Relaxed structures from a DFT study of cyclo[C(CH2CH3)CH2CH2CH2CH2CH] adsorbed on Ru(0001)

They can include metastable forms and reference structures, such as a clean host or a free molecule. Learned potentials proposed many of the starting structures, and made any amorphous part.

A slab (C8H14Ru64), relaxed in rev-vdW-DF2 with the first 32 atoms held:
86
Lattice="10.8425 0 0 -5.4212 9.3898 0 0 0 25" pbc="T T F"
Ru 0 1.565 6
Ru 2.711 1.565 6
Ru 5.421 1.565 6
Ru 8.132 1.565 6
Ru -1.355 3.912 6
Ru 1.355 3.912 6
Ru 4.066 3.912 6
Ru 6.777 3.912 6
Ru -2.711 6.26 6
Ru 0 6.26 6
Ru 2.711 6.26 6
Ru 5.421 6.26 6
Ru -4.066 8.607 6
Ru -1.355 8.607 6
Ru 1.355 8.607 6
Ru 4.066 8.607 6
Ru 1.355 0.783 8.138
Ru 4.066 0.783 8.138
Ru 6.777 0.783 8.138
Ru 9.487 0.783 8.138
Ru 0 3.13 8.138
Ru 2.711 3.13 8.138
Ru 5.421 3.13 8.138
Ru 8.132 3.13 8.138
Ru -1.355 5.477 8.138
Ru 1.355 5.477 8.138
Ru 4.066 5.477 8.138
Ru 6.777 5.477 8.138
Ru -2.711 7.825 8.138
Ru 0 7.825 8.138
Ru 2.711 7.825 8.138
Ru 5.421 7.825 8.138
Ru 0.01 1.566 10.252
Ru 2.706 1.564 10.269
Ru 5.431 1.562 10.268
Ru 8.133 1.564 10.266
Ru -1.336 3.898 10.277
Ru 1.352 3.906 10.258
Ru 4.071 3.903 10.277
Ru 6.78 3.908 10.28
Ru -2.707 6.263 10.274
Ru 0.01 6.256 10.261
Ru 2.713 6.258 10.279
Ru 5.433 6.254 10.274
Ru -4.056 8.602 10.27
Ru -1.349 8.605 10.261
Ru 1.362 8.607 10.264
Ru 4.072 8.597 10.273
Ru 1.384 0.771 12.326
Ru 4.07 0.779 12.331
Ru 6.746 0.772 12.325
Ru 9.489 0.755 12.332
Ru 2.722 3.134 12.331
Ru 5.414 3.123 12.336
Ru -1.362 5.517 12.331
Ru 1.384 5.493 12.315
Ru 4.073 5.48 12.332
Ru 6.761 5.485 12.33
Ru -2.718 7.847 12.327
Ru 0.011 7.849 12.322
Ru 2.702 7.809 12.326
Ru 5.432 7.794 12.323
Ru 8.119 3.129 12.351
Ru -0.027 3.167 12.476
H 9.381 0.389 14.261
C -1.148 2.642 14.3
H 8.641 3.068 14.348
H -1.502 5.361 14.315
C -0.148 3.642 14.622
H 0.956 0.616 14.684
H 1.923 2.944 14.727
C 9.737 1.256 14.92
H 0.152 5.768 14.913
C -0.655 5.022 14.996
C 1.095 3.218 15.415
C 0.247 0.871 15.508
H 8.953 1.221 15.704
H 1.467 4.082 15.99
H -5.28 9.338 16.1
C 0.838 2.015 16.324
C -1.285 5.08 16.396
H -2.137 4.388 16.473
H -1.645 6.095 16.614
H 1.78 1.699 16.799
H 0.141 2.292 17.137
H -0.546 4.807 17.165

A slab (C8H14Ru64), relaxed in rev-vdW-DF2 with the first 32 atoms held:
86
Lattice="10.8425 0 0 -5.4212 9.3898 0 0 0 25" pbc="T T F"
Ru 0 1.565 6
Ru 2.711 1.565 6
Ru 5.421 1.565 6
Ru 8.132 1.565 6
Ru -1.355 3.912 6
Ru 1.355 3.912 6
Ru 4.066 3.912 6
Ru 6.777 3.912 6
Ru -2.711 6.26 6
Ru 0 6.26 6
Ru 2.711 6.26 6
Ru 5.421 6.26 6
Ru -4.066 8.607 6
Ru -1.355 8.607 6
Ru 1.355 8.607 6
Ru 4.066 8.607 6
Ru 1.355 0.783 8.138
Ru 4.066 0.783 8.138
Ru 6.777 0.783 8.138
Ru 9.487 0.783 8.138
Ru 0 3.13 8.138
Ru 2.711 3.13 8.138
Ru 5.421 3.13 8.138
Ru 8.132 3.13 8.138
Ru -1.355 5.477 8.138
Ru 1.355 5.477 8.138
Ru 4.066 5.477 8.138
Ru 6.777 5.477 8.138
Ru -2.711 7.825 8.138
Ru 0 7.825 8.138
Ru 2.711 7.825 8.138
Ru 5.421 7.825 8.138
Ru 0.013 1.565 10.272
Ru 2.718 1.557 10.28
Ru 5.441 1.554 10.265
Ru 8.133 1.566 10.262
Ru -1.347 3.911 10.27
Ru 1.358 3.915 10.276
Ru 4.079 3.911 10.277
Ru 6.784 3.901 10.269
Ru -2.703 6.255 10.261
Ru 0.005 6.254 10.275
Ru 2.719 6.25 10.279
Ru 5.427 6.259 10.27
Ru -4.061 8.603 10.262
Ru -1.351 8.607 10.259
Ru 1.367 8.612 10.267
Ru 4.071 8.596 10.262
Ru 1.382 0.778 12.325
Ru 4.046 0.799 12.315
Ru 9.51 0.791 12.342
Ru 2.712 3.128 12.332
Ru 5.41 3.135 12.329
Ru 0.025 3.156 12.328
Ru 8.128 3.169 12.333
Ru -1.362 5.463 12.329
Ru 1.357 5.459 12.331
Ru 4.078 5.471 12.334
Ru 6.779 5.486 12.329
Ru -2.731 7.819 12.321
Ru -0.03 7.799 12.327
Ru 2.718 7.804 12.35
Ru 5.449 7.802 12.32
Ru 6.772 0.745 12.464
H 9.85 1.146 14.134
H 0.072 7.934 14.32
H 2.487 8.206 14.345
C 2.442 9.341 14.285
H 7.973 3.037 14.542
C 6.545 0.461 14.623
C 9.132 0.566 14.847
H 5.62 2.386 14.997
C 0.082 8.821 15.027
H -0.93 9.261 14.986
H 4.366 9.152 15.218
C 6.43 1.76 15.417
C 7.728 2.546 15.522
C 8.874 1.631 15.923
H -1.044 2.201 16.107
H 7.613 3.384 16.227
H 6.108 1.509 16.448
H 1.31 7.668 16.418
C 0.332 8.172 16.397
H -0.441 7.42 16.607
H 8.614 1.115 16.866
H 0.309 8.918 17.205

A slab (C8H14Ru64), relaxed in rev-vdW-DF2 with the first 32 atoms held:
86
Lattice="10.8425 0 0 -5.4212 9.3898 0 0 0 25" pbc="T T F"
Ru 0 1.565 6
Ru 2.711 1.565 6
Ru 5.421 1.565 6
Ru 8.132 1.565 6
Ru -1.355 3.912 6
Ru 1.355 3.912 6
Ru 4.066 3.912 6
Ru 6.777 3.912 6
Ru -2.711 6.26 6
Ru 0 6.26 6
Ru 2.711 6.26 6
Ru 5.421 6.26 6
Ru -4.066 8.607 6
Ru -1.355 8.607 6
Ru 1.355 8.607 6
Ru 4.066 8.607 6
Ru 1.355 0.783 8.138
Ru 4.066 0.783 8.138
Ru 6.777 0.783 8.138
Ru 9.487 0.783 8.138
Ru 0 3.13 8.138
Ru 2.711 3.13 8.138
Ru 5.421 3.13 8.138
Ru 8.132 3.13 8.138
Ru -1.355 5.477 8.138
Ru 1.355 5.477 8.138
Ru 4.066 5.477 8.138
Ru 6.777 5.477 8.138
Ru -2.711 7.825 8.138
Ru 0 7.825 8.138
Ru 2.711 7.825 8.138
Ru 5.421 7.825 8.138
Ru 0.012 1.564 10.242
Ru 2.711 1.561 10.277
Ru 5.431 1.561 10.268
Ru 8.133 1.567 10.264
Ru -1.334 3.905 10.276
Ru 1.341 3.903 10.277
Ru 4.078 3.907 10.273
Ru 6.78 3.909 10.274
Ru -2.697 6.258 10.277
Ru 0.004 6.255 10.267
Ru 2.72 6.26 10.271
Ru 5.428 6.26 10.271
Ru -4.052 8.604 10.277
Ru -1.348 8.605 10.267
Ru 1.365 8.606 10.257
Ru 4.072 8.598 10.264
Ru 4.086 0.778 12.326
Ru 6.752 0.774 12.322
Ru 9.484 0.758 12.339
Ru 2.748 3.146 12.326
Ru 5.432 3.124 12.331
Ru 8.112 3.153 12.329
Ru -1.361 5.495 12.331
Ru 1.361 5.504 12.328
Ru 4.093 5.488 12.319
Ru 6.78 5.483 12.328
Ru -2.701 7.822 12.335
Ru 0.006 7.839 12.329
Ru 2.707 7.817 12.315
Ru 5.429 7.789 12.321
Ru 1.371 0.77 12.356
Ru 0.022 3.139 12.492
H 9.036 0.562 14.116
H 1.149 1.232 14.35
C 0.165 1.798 14.289
H 8.226 3.119 14.535
H 2.509 3.199 14.467
H 1.572 5.705 14.511
C 0.324 3.191 14.671
C 9.871 0.945 14.835
H -0.955 4.893 15.105
C 1.71 3.6 15.152
H 4.866 9.385 15.204
C 1.917 5.088 15.377
C 8.75 3.088 15.527
C -0.787 3.864 15.475
H 2.979 5.329 15.527
C 9.018 1.641 15.905
H 8.081 1.081 16.049
H 1.913 3.064 16.105
H 8.047 3.567 16.224
H 1.344 5.456 16.242
H -0.426 3.974 16.519
H 9.567 1.613 16.864

A slab (C8H14Ru64), relaxed in rev-vdW-DF2 with the first 32 atoms held:
86
Lattice="10.8425 0 0 -5.4212 9.3898 0 0 0 25" pbc="T T F"
Ru 0 1.565 6
Ru 2.711 1.565 6
Ru 5.421 1.565 6
Ru 8.132 1.565 6
Ru -1.355 3.912 6
Ru 1.355 3.912 6
Ru 4.066 3.912 6
Ru 6.777 3.912 6
Ru -2.711 6.26 6
Ru 0 6.26 6
Ru 2.711 6.26 6
Ru 5.421 6.26 6
Ru -4.066 8.607 6
Ru -1.355 8.607 6
Ru 1.355 8.607 6
Ru 4.066 8.607 6
Ru 1.355 0.783 8.138
Ru 4.066 0.783 8.138
Ru 6.777 0.783 8.138
Ru 9.487 0.783 8.138
Ru 0 3.13 8.138
Ru 2.711 3.13 8.138
Ru 5.421 3.13 8.138
Ru 8.132 3.13 8.138
Ru -1.355 5.477 8.138
Ru 1.355 5.477 8.138
Ru 4.066 5.477 8.138
Ru 6.777 5.477 8.138
Ru -2.711 7.825 8.138
Ru 0 7.825 8.138
Ru 2.711 7.825 8.138
Ru 5.421 7.825 8.138
Ru 0 1.563 10.273
Ru 2.722 1.561 10.253
Ru 5.42 1.556 10.259
Ru 8.141 1.557 10.279
Ru -1.347 3.913 10.274
Ru 1.363 3.911 10.27
Ru 4.072 3.897 10.268
Ru 6.777 3.909 10.277
Ru -2.705 6.253 10.281
Ru 0.011 6.251 10.275
Ru 2.719 6.253 10.26
Ru 5.43 6.256 10.268
Ru -4.059 8.598 10.265
Ru -1.352 8.618 10.276
Ru 1.364 8.605 10.261
Ru 4.076 8.601 10.264
Ru 1.338 0.792 12.334
Ru 6.806 0.796 12.313
Ru 9.474 0.775 12.327
Ru -0.015 3.149 12.323
Ru 5.436 3.132 12.334
Ru 8.14 3.127 12.332
Ru 2.718 3.157 12.328
Ru -1.355 5.453 12.331
Ru 1.374 5.455 12.327
Ru 4.065 5.48 12.331
Ru 6.772 5.469 12.335
Ru -2.715 7.804 12.35
Ru 0.033 7.795 12.33
Ru 2.739 7.818 12.321
Ru 5.4 7.797 12.325
Ru 4.089 0.731 12.473
C 3.066 0.03 14.3
H 0.958 0.885 14.258
H -0.174 7.755 14.316
H -2.512 8.295 14.35
C 4.432 0.396 14.622
H 4.859 2.539 14.729
H 2.362 2.864 14.686
C 1.886 0.758 14.919
H 1.001 8.982 14.921
C -0.049 8.657 14.999
C 4.685 1.684 15.416
C 2.228 2.121 15.509
H 1.463 0.095 15.7
H 5.62 1.575 15.99
H 1.375 2.49 16.101
C 3.514 2.06 16.326
C -0.319 8.08 16.397
H -1.345 7.685 16.468
H 0.379 7.259 16.616
H 3.71 3.033 16.804
H 3.405 1.315 17.136
H -0.191 8.854 17.168

A slab (C8H14Ru64), relaxed in rev-vdW-DF2 with the first 32 atoms held:
86
Lattice="10.8425 0 0 -5.4212 9.3898 0 0 0 25" pbc="T T F"
Ru 0 1.565 6
Ru 2.711 1.565 6
Ru 5.421 1.565 6
Ru 8.132 1.565 6
Ru -1.355 3.912 6
Ru 1.355 3.912 6
Ru 4.066 3.912 6
Ru 6.777 3.912 6
Ru -2.711 6.26 6
Ru 0 6.26 6
Ru 2.711 6.26 6
Ru 5.421 6.26 6
Ru -4.066 8.607 6
Ru -1.355 8.607 6
Ru 1.355 8.607 6
Ru 4.066 8.607 6
Ru 1.355 0.783 8.138
Ru 4.066 0.783 8.138
Ru 6.777 0.783 8.138
Ru 9.487 0.783 8.138
Ru 0 3.13 8.138
Ru 2.711 3.13 8.138
Ru 5.421 3.13 8.138
Ru 8.132 3.13 8.138
Ru -1.355 5.477 8.138
Ru 1.355 5.477 8.138
Ru 4.066 5.477 8.138
Ru 6.777 5.477 8.138
Ru -2.711 7.825 8.138
Ru 0 7.825 8.138
Ru 2.711 7.825 8.138
Ru 5.421 7.825 8.138
Ru 0.012 1.566 10.277
Ru 2.717 1.566 10.27
Ru 5.429 1.554 10.269
Ru 8.133 1.562 10.276
Ru -1.349 3.903 10.277
Ru 1.366 3.907 10.277
Ru 4.074 3.907 10.261
Ru 6.785 3.911 10.269
Ru -2.701 6.249 10.263
Ru 0.001 6.265 10.266
Ru 2.719 6.259 10.259
Ru 5.431 6.256 10.261
Ru -4.066 8.607 10.271
Ru -1.343 8.605 10.261
Ru 1.349 8.598 10.266
Ru 4.074 8.601 10.279
Ru 1.34 0.806 12.326
Ru 4.08 0.822 12.332
Ru 6.794 0.788 12.33
Ru 9.496 0.782 12.332
Ru 0.003 3.11 12.331
Ru 2.723 3.116 12.329
Ru 5.423 3.139 12.33
Ru 8.128 3.124 12.334
Ru 1.391 5.457 12.326
Ru 4.092 5.473 12.321
Ru 6.753 5.452 12.321
Ru -2.726 7.833 12.346
Ru 2.739 7.841 12.315
Ru 5.401 7.819 12.326
Ru -1.356 5.454 12.35
Ru 0.012 7.788 12.462
H -3.083 8.179 14.134
H 1.285 5.591 14.321
H -1.132 5.856 14.345
C -1.091 6.991 14.284
H 4.209 0.685 14.539
C 0.226 7.505 14.621
C -2.361 7.602 14.847
H 6.566 0.043 14.995
C 1.27 6.478 15.028
H 2.28 6.922 14.989
H -3.014 6.796 15.217
C 0.337 8.805 15.416
C 4.457 0.197 15.52
C -2.107 8.669 15.922
H -3.033 9.236 16.105
H 4.569 1.037 16.223
H 0.043 5.319 16.415
C 1.018 5.829 16.397
H 0.66 8.556 16.446
H 1.796 5.083 16.613
H -1.845 8.154 16.865
H 1.032 6.577 17.204
